Relaxed structures from a DFT study of interstitial Cl in amorphous In-Ga-Zn oxide (In:Ga:Zn = 1:1:2)

They can include metastable forms and reference structures, such as a clean host or a free molecule. Learned potentials proposed many of the starting structures, and made any amorphous part.

A periodic cell (ClGa18In18O90Zn36, charge -1), relaxed in r2SCAN:
163
Lattice="12.7268 0 0 0 12.7268 0 0 0 12.7268" pbc="T T T"
O 2.456 8.853 0.022
O 5.278 10.007 0.055
In 4.531 2.442 0.38
O 4.645 0.307 0.561
Zn 10.221 9.313 0.636
Ga 10.6 2.444 0.736
Zn 7.843 0.991 0.79
Ga 2.175 5.043 0.77
O 3.597 6.262 0.758
O 8.138 9.064 0.757
O 11.054 4.292 1.004
O 7.955 5.001 1.032
Ga 9.735 5.589 0.994
In 5.732 5.809 0.959
O 12.13 8.69 0.995
O 10.857 0.378 1.11
Zn 7.85 10.888 1.278
O 0.873 11.505 1.261
O 0.637 2.116 1.635
Zn 2.537 7.817 1.554
O 6.495 2.014 1.731
Zn 12.69 0.368 1.897
In 5.178 9.533 2.17
O 5.895 7.603 2.344
Zn 7.896 7.798 2.279
O 10.403 10.424 2.312
O 8.46 12.444 2.303
O 1.552 4.725 2.437
O 9.523 6.737 2.404
O 3.897 2.426 2.485
Zn 7.233 3.692 2.454
O 6.171 11.271 2.549
In 5.068 0.516 2.61
O 3.218 9.853 2.604
Ga 2.08 11.292 2.593
O 10.622 2.44 2.731
In 12.398 3.797 2.715
Ga 10.243 12.231 2.659
O 5.706 4.887 2.84
Zn 12.658 8.781 2.873
Zn 2.06 1.965 3.028
O 2.882 0.075 3.237
O 1.624 7.74 3.247
O 8.146 9 3.731
O 11.714 12.673 3.745
O 12.022 5.525 3.876
Ga 10.556 6.644 3.885
Ga 9.841 9.618 3.873
O 0.904 10.45 3.889
Zn 1.657 5.909 3.996
Ga 9.488 2.558 4.139
In 4.431 3.663 4.079
O 8.229 3.85 4.085
O 11.181 8.373 4.088
In 5.218 6.679 4.26
In 7.428 11.824 4.269
O 0.746 2.769 4.37
O 3.553 5.498 4.515
O 5.671 0.462 4.609
O 8.413 1.069 4.595
In 2.572 9.22 4.646
O 4.591 8.635 4.848
O 9.421 11.115 4.886
Ga 12.524 11.5 4.976
Zn 3.633 0.16 5.198
Zn 12.175 1.662 5.305
Zn 6.814 1.959 5.401
O 3.352 2.107 5.442
O 9.855 5.964 5.414
O 6.905 6.772 5.358
Zn 7.903 5.148 5.505
Zn 7.429 8.617 5.509
O 3.514 11.025 5.592
O 10.482 2.545 5.738
O 5.767 3.519 5.668
O 6.712 10.476 5.697
O 0.61 0.139 5.891
O 1.226 5.387 5.918
Zn 11.974 5.464 5.869
Ga 4.987 10.065 6.109
O 11.79 10.248 6.094
In 1.845 3.419 6.194
O 1.661 8.431 6.323
Zn 9.246 0.947 6.369
O 8.796 8.72 6.942
Zn 4.688 2.601 7.033
Zn 9.709 6.953 7.018
Ga 0.054 8.986 6.986
In 9.847 10.558 6.972
Zn 2.12 6.682 7.064
O 11.761 7.441 7.087
O 7.737 1.787 7.177
O 10.39 12.501 7.165
O 0.503 2.383 7.447
Zn 9.821 3.642 7.393
O 8.427 4.964 7.428
Ga 0.909 0.597 7.644
O 11.544 4.758 7.611
O 3.947 6.57 7.624
O 3.211 3.625 7.842
O 5.121 9.594 7.878
O 5.109 1.075 8.157
O 2.294 12.424 8.486
Ga 6.928 0.975 8.594
Ga 4.042 5.068 8.615
Zn 5.025 7.828 8.631
O 0.411 9.791 8.625
Ga 11.841 6.381 8.656
Zn 10.699 0.522 8.845
O 5.755 4.41 8.941
Ga 7.382 5.302 8.906
O 1.041 6.641 8.886
O 6.865 7.08 8.917
O 7.409 11.948 8.89
O 12.553 0.08 9.024
O 10.34 2.512 8.966
In 12.23 3.351 9.141
O 9.976 7.009 9.083
In 8.41 8.462 9.059
O 9.822 10.108 9.122
Zn 5.964 10.694 9.142
Ga 0.977 11.408 9.595
In 3.805 0.435 9.681
In 1.649 8.443 9.815
O 7.245 1.903 10.159
O 11.79 5.27 10.186
O 3.751 8.147 10.196
O 3.285 5.274 10.324
Zn 11.276 9.699 10.339
Zn 5.848 3.181 10.406
O 8.364 4.671 10.421
O 7.244 9.599 10.41
O 9.733 0.302 10.499
Zn 9.111 2.222 10.521
O 1.046 3.391 10.472
Zn 1.111 5.431 10.581
O 2.153 10.36 10.599
In 8.527 11.322 10.616
O 4.864 11.584 10.564
Zn 2.932 3.387 10.694
Zn 9.942 5.78 10.674
O 4.313 2.094 10.856
O 12.578 8.404 11.012
O 12.485 11.182 11.092
Zn 4.092 6.682 11.449
Zn 3.773 9.691 11.485
Cl 1.951 0.467 11.617
O 10.076 10.583 11.899
In 11.232 12.59 11.855
O 11.678 1.979 11.977
O 5.931 6.991 12.024
Zn 7.716 3.979 12.135
Zn 6.783 8.671 12.067
Zn 0.833 2.44 12.322
O 5.747 3.982 12.333
O 10.219 6.719 12.35
Ga 5.542 11.816 12.269
O 0.982 5.95 12.43
Zn 12.158 7.082 12.445
O 7.376 12.083 12.403
In 0.734 9.942 12.499
O 8.913 2.386 12.602
O 2.655 3.437 12.718

A periodic cell (ClGa18In18O90Zn36, charge -1), relaxed in HSE06:
163
Lattice="12.7268 0 0 0 12.7268 0 0 0 12.7268" pbc="T T T"
O 2.652 3.432 0
O 5.282 10.023 0.034
O 2.464 8.899 0.067
In 4.527 2.449 0.378
O 4.666 0.327 0.555
Zn 10.226 9.338 0.649
Ga 10.597 2.443 0.748
Zn 7.843 0.989 0.798
Ga 2.165 5.037 0.763
O 3.588 6.25 0.756
O 8.137 9.066 0.758
O 11.045 4.283 1.025
O 7.956 5.01 1.023
Ga 9.736 5.587 0.997
In 5.718 5.811 0.96
O 12.138 8.708 0.994
O 10.858 0.358 1.122
Zn 7.837 10.894 1.265
O 0.896 11.504 1.274
O 0.639 2.112 1.648
Zn 2.539 7.798 1.551
O 6.503 2.016 1.742
Zn 12.691 0.36 1.887
In 5.173 9.55 2.119
O 5.873 7.628 2.346
Zn 7.89 7.805 2.28
O 10.411 10.425 2.329
O 8.464 12.429 2.307
O 1.528 4.737 2.423
O 9.516 6.729 2.406
O 3.911 2.437 2.482
Zn 7.239 3.712 2.451
O 6.171 11.27 2.53
In 5.082 0.531 2.598
O 3.248 9.864 2.642
Ga 2.099 11.287 2.603
O 10.624 2.431 2.736
In 12.397 3.792 2.716
Ga 10.242 12.227 2.67
O 5.709 4.901 2.827
Zn 12.662 8.777 2.878
Zn 2.072 1.969 3.032
O 2.898 0.078 3.224
O 1.631 7.746 3.248
O 8.158 8.996 3.73
O 11.712 12.664 3.76
O 11.996 5.504 3.875
Ga 10.547 6.638 3.883
Ga 9.843 9.617 3.879
O 0.92 10.457 3.898
Zn 1.677 5.906 3.987
Ga 9.483 2.553 4.139
In 4.444 3.672 4.068
O 8.24 3.851 4.082
O 11.174 8.364 4.078
In 5.216 6.697 4.257
In 7.422 11.809 4.257
O 0.74 2.771 4.37
O 3.574 5.499 4.484
O 5.674 0.444 4.585
O 8.417 1.057 4.577
In 2.577 9.22 4.656
O 4.559 8.599 4.916
O 9.409 11.103 4.896
Ga 12.536 11.493 4.982
Zn 3.649 0.15 5.174
Zn 12.164 1.633 5.247
O 6.904 6.773 5.333
Zn 6.816 1.931 5.397
O 3.337 2.11 5.421
O 9.856 5.982 5.424
Zn 7.917 5.159 5.51
Zn 7.428 8.62 5.502
O 5.758 3.484 5.644
O 3.51 11.02 5.604
O 10.48 2.526 5.731
O 6.687 10.469 5.666
O 0.591 0.138 5.907
O 1.242 5.375 5.907
Zn 11.988 5.445 5.856
Ga 4.976 10.055 6.117
O 11.793 10.248 6.098
In 1.841 3.407 6.19
Zn 9.248 0.936 6.348
O 1.656 8.436 6.321
O 8.793 8.739 6.944
Zn 4.67 2.593 7.016
Zn 9.756 7.009 6.998
Ga 0.065 8.998 6.995
In 9.856 10.555 6.976
Zn 2.113 6.686 7.064
O 11.776 7.454 7.095
O 7.729 1.746 7.163
O 10.352 12.486 7.193
Zn 9.829 3.642 7.397
O 8.405 4.92 7.427
O 0.532 2.389 7.472
O 11.553 4.76 7.601
O 3.933 6.564 7.642
Ga 0.906 0.601 7.651
O 3.212 3.631 7.822
O 5.136 9.597 7.883
O 5.106 1.081 8.163
O 2.289 12.442 8.507
Ga 6.924 0.972 8.593
Ga 4.037 5.058 8.615
Ga 11.845 6.379 8.647
Zn 5.019 7.828 8.62
O 0.427 9.802 8.627
Zn 10.707 0.527 8.851
Ga 7.381 5.3 8.9
O 1.035 6.659 8.894
O 6.872 7.081 8.913
O 7.4 11.953 8.914
O 12.554 0.071 9.021
O 10.36 2.515 8.975
O 5.748 4.425 8.956
In 8.412 8.455 9.048
In 12.239 3.36 9.126
O 9.978 7.013 9.067
O 9.821 10.093 9.123
Zn 5.963 10.695 9.157
Ga 0.977 11.418 9.61
In 3.81 0.444 9.677
In 1.639 8.456 9.816
O 7.249 1.919 10.14
O 11.79 5.266 10.165
O 3.728 8.147 10.202
O 3.277 5.261 10.321
Zn 5.84 3.177 10.401
O 8.356 4.687 10.424
O 7.263 9.59 10.405
Zn 11.278 9.718 10.353
O 9.735 0.29 10.503
Zn 9.113 2.206 10.525
O 1.025 3.388 10.481
Zn 1.099 5.428 10.581
O 2.138 10.361 10.612
In 8.531 11.315 10.606
O 4.857 11.601 10.562
Zn 2.912 3.383 10.706
Zn 9.945 5.784 10.661
O 4.301 2.097 10.851
O 12.59 8.425 11.02
O 12.485 11.2 11.114
Zn 4.086 6.672 11.438
Zn 3.759 9.689 11.49
Cl 1.962 0.463 11.618
O 10.071 10.589 11.897
In 11.211 12.586 11.868
O 11.672 1.957 12.006
O 5.913 6.998 12.046
Zn 7.716 3.985 12.134
Zn 6.792 8.668 12.06
Zn 0.825 2.422 12.327
O 5.744 3.974 12.343
O 10.233 6.695 12.349
Ga 5.544 11.832 12.256
O 0.989 5.963 12.427
Zn 12.162 7.102 12.446
O 7.375 12.086 12.392
In 0.74 9.956 12.506
O 8.917 2.385 12.608

A periodic cell (Ga18In18O90Zn36), relaxed in r2SCAN:
162
Lattice="12.7268 0 0 0 12.7268 0 0 0 12.7268" pbc="T T T"
O 5.261 9.978 0.095
In 4.51 2.412 0.402
O 4.554 0.269 0.552
O 3.587 6.239 0.748
Zn 10.217 9.317 0.665
Zn 7.832 0.956 0.799
Ga 10.564 2.426 0.769
Ga 2.177 5.023 0.78
O 8.146 9.051 0.757
In 5.727 5.794 0.948
O 11.044 4.269 0.999
O 7.935 4.971 1.013
Ga 9.72 5.568 0.984
O 12.133 8.695 1.009
O 10.822 0.37 1.158
O 0.952 11.611 1.189
Zn 7.814 10.859 1.298
O 0.637 2.119 1.634
Zn 2.517 7.813 1.551
O 6.464 1.981 1.712
Zn 12.659 0.379 1.917
O 5.902 7.577 2.328
Zn 7.897 7.785 2.281
In 5.161 9.507 2.26
O 10.43 10.419 2.339
O 8.44 12.407 2.318
Zn 7.22 3.664 2.445
O 1.554 4.712 2.449
O 9.509 6.706 2.405
O 3.887 2.419 2.49
In 5.047 0.495 2.613
O 3.174 9.844 2.554
Ga 2.077 11.314 2.582
O 6.14 11.266 2.563
In 12.39 3.802 2.729
Ga 10.22 12.217 2.714
O 10.63 2.444 2.751
O 5.694 4.863 2.819
Zn 12.639 8.753 2.894
Zn 2.056 1.968 3.042
O 2.883 0.078 3.261
O 1.617 7.729 3.251
O 8.133 9.004 3.727
O 11.716 12.681 3.772
O 12.013 5.519 3.889
Ga 10.531 6.62 3.896
Ga 9.835 9.606 3.884
O 0.892 10.465 3.863
Zn 1.66 5.902 4.011
In 4.435 3.656 4.082
O 8.207 3.834 4.08
O 11.16 8.348 4.101
Ga 9.491 2.571 4.152
In 5.218 6.67 4.242
In 7.418 11.819 4.278
O 0.749 2.763 4.375
O 3.557 5.493 4.523
O 5.679 0.474 4.613
O 8.432 1.058 4.583
In 2.557 9.227 4.627
O 4.608 8.676 4.741
O 9.427 11.112 4.893
Ga 12.535 11.496 4.994
Zn 3.651 0.167 5.207
Zn 12.176 1.644 5.284
Zn 6.846 1.964 5.403
O 3.366 2.122 5.444
O 9.83 5.934 5.421
O 6.889 6.768 5.359
Zn 7.859 5.123 5.521
Zn 7.436 8.605 5.515
O 3.511 11.025 5.596
O 10.493 2.537 5.741
O 5.799 3.533 5.66
O 6.716 10.468 5.705
O 0.623 0.133 5.92
O 1.22 5.381 5.932
Zn 11.959 5.424 5.873
Ga 4.988 10.06 6.09
O 11.805 10.239 6.106
In 1.847 3.415 6.2
Zn 9.299 0.899 6.325
O 1.672 8.432 6.317
Zn 4.706 2.642 7.018
Zn 9.701 6.92 7.025
O 8.794 8.699 6.957
Ga 0.067 8.976 6.999
In 9.855 10.529 6.989
Zn 2.105 6.683 7.083
O 11.758 7.446 7.103
O 7.826 1.803 7.167
O 10.398 12.468 7.2
Zn 9.771 3.6 7.403
O 8.394 4.941 7.439
O 0.499 2.397 7.458
O 11.511 4.753 7.616
O 3.936 6.549 7.638
Ga 0.888 0.618 7.669
O 3.207 3.593 7.867
O 5.108 9.57 7.859
O 5.189 1.063 8.05
Ga 6.999 0.956 8.55
Ga 4.025 5.05 8.631
Zn 5.026 7.806 8.631
O 0.45 9.795 8.639
O 2.272 12.487 8.584
Ga 11.838 6.374 8.657
Zn 10.681 0.51 8.874
Ga 7.358 5.264 8.927
O 1.036 6.659 8.91
O 6.856 7.05 8.936
O 7.417 11.918 8.873
O 10.321 2.495 8.985
O 5.726 4.367 8.975
O 12.547 0.089 9.053
In 12.206 3.347 9.131
O 9.973 6.973 9.092
In 8.418 8.424 9.077
O 9.827 10.085 9.146
Zn 5.999 10.629 9.127
In 3.96 0.353 9.542
Ga 0.958 11.396 9.601
In 1.653 8.462 9.866
O 7.199 1.858 10.15
O 11.806 5.249 10.186
O 3.742 8.146 10.199
O 3.245 5.239 10.337
Zn 5.762 3.086 10.407
O 8.367 4.619 10.424
O 7.246 9.57 10.42
Zn 11.271 9.719 10.383
O 9.699 0.296 10.52
Zn 9.068 2.222 10.523
O 1.005 3.297 10.505
Zn 1.107 5.415 10.577
In 8.51 11.303 10.623
O 4.892 11.537 10.563
Zn 2.898 3.346 10.674
Zn 9.944 5.742 10.678
O 2.169 10.437 10.655
O 4.177 1.953 10.849
O 12.577 8.44 11.038
O 12.532 11.265 11.149
Zn 4.07 6.667 11.447
Zn 3.773 9.664 11.519
O 10.089 10.58 11.908
In 11.167 12.573 11.903
O 11.673 1.945 12.023
O 5.918 6.963 12.008
Zn 7.678 3.945 12.124
Zn 6.762 8.652 12.089
O 5.702 3.921 12.29
O 10.226 6.694 12.345
Ga 5.516 11.784 12.296
Zn 0.709 2.637 12.396
O 0.939 5.872 12.441
O 7.35 12.056 12.418
Zn 12.163 7.084 12.456
In 0.735 9.961 12.531
O 8.893 2.357 12.613
O 2.618 3.386 12.713
O 2.408 8.774 12.696
